Relaxed point defects in FeMn2Rh3 (P-3m1)

Each is one defect in a periodic cell, named by the atoms that it adds and removes. Nearby atoms may have rearranged, and its site needn't be the most stable one. Unless it was free, the lattice is the bulk crystal's, which may come from another functional.

One Fe vacancy (Fe11Mn24Rh36, net moment 152.7 μB), relaxed in r2SCAN:
71
Lattice="8.5386 0 -5.2349 -4.2693 7.3946 -5.2349 4.2693 7.3946 5.2349" pbc="T T T"
Rh 4.269 7.395 -7.849
Mn 4.266 4.941 -7.015
Mn 2.146 8.625 -7.015
Mn 6.396 8.618 -7.015
Rh 2.122 6.158 -6.078
Rh 6.414 6.154 -6.078
Rh 4.272 9.872 -6.078
Fe 4.269 7.395 -5.262
Fe 2.135 3.697 -5.235
Fe 6.416 3.69 -5.235
Fe -0.012 7.388 -5.235
Fe 6.405 11.106 -5.235
Rh 6.398 1.243 -4.393
Rh -0.004 4.922 -4.385
Rh 4.277 4.929 -4.407
Rh 8.548 4.931 -4.385
Rh -2.123 8.627 -4.393
Rh 2.131 8.621 -4.407
Rh 6.401 8.634 -4.407
Rh 4.264 12.332 -4.385
Rh 8.533 12.314 -4.393
Mn 8.545 2.439 -3.489
Mn 4.297 2.458 -3.479
Mn -2.16 6.17 -3.489
Mn 2.141 6.154 -3.469
Mn 6.408 6.171 -3.469
Mn -0.019 9.839 -3.479
Mn 4.26 9.858 -3.469
Mn 8.531 9.886 -3.479
Mn 6.423 13.575 -3.489
Rh 4.269 0 -2.617
Rh -2.135 3.697 -2.617
Rh 2.153 3.683 -2.62
Rh 6.425 3.706 -2.615
Rh -0.003 7.372 -2.615
Rh 4.269 7.395 -2.617
Rh 8.542 7.418 -2.62
Rh 2.113 11.083 -2.62
Rh 6.385 11.106 -2.615
Mn 0.008 4.903 -1.756
Mn 4.279 4.931 -1.766
Mn 8.558 4.95 -1.756
Mn 2.131 8.618 -1.766
Mn 6.398 8.635 -1.766
Mn 4.242 12.331 -1.756
Mn 2.115 1.214 -1.746
Mn 10.699 8.619 -1.746
Mn -0.006 12.35 -1.746
Rh 0.006 2.475 -0.841
Rh 4.275 2.458 -0.85
Rh 2.138 6.155 -0.828
Rh 6.408 6.169 -0.828
Rh 10.661 6.162 -0.841
Rh -0.009 9.859 -0.85
Rh 4.262 9.86 -0.828
Rh 8.542 9.868 -0.85
Rh 2.141 13.547 -0.841
Fe 2.134 3.684 0
Fe 6.404 3.697 0
Fe 0 7.395 0
Fe 4.269 7.395 0.027
Fe 8.551 7.401 0
Fe 2.123 11.099 0
Rh 4.267 4.917 0.843
Rh 2.125 8.635 0.843
Rh 6.416 8.631 0.843
Mn 2.143 6.171 1.78
Mn 6.393 6.165 1.78
Mn 4.273 9.848 1.78
Rh 2.135 3.697 2.617
Rh 4.269 7.395 2.614
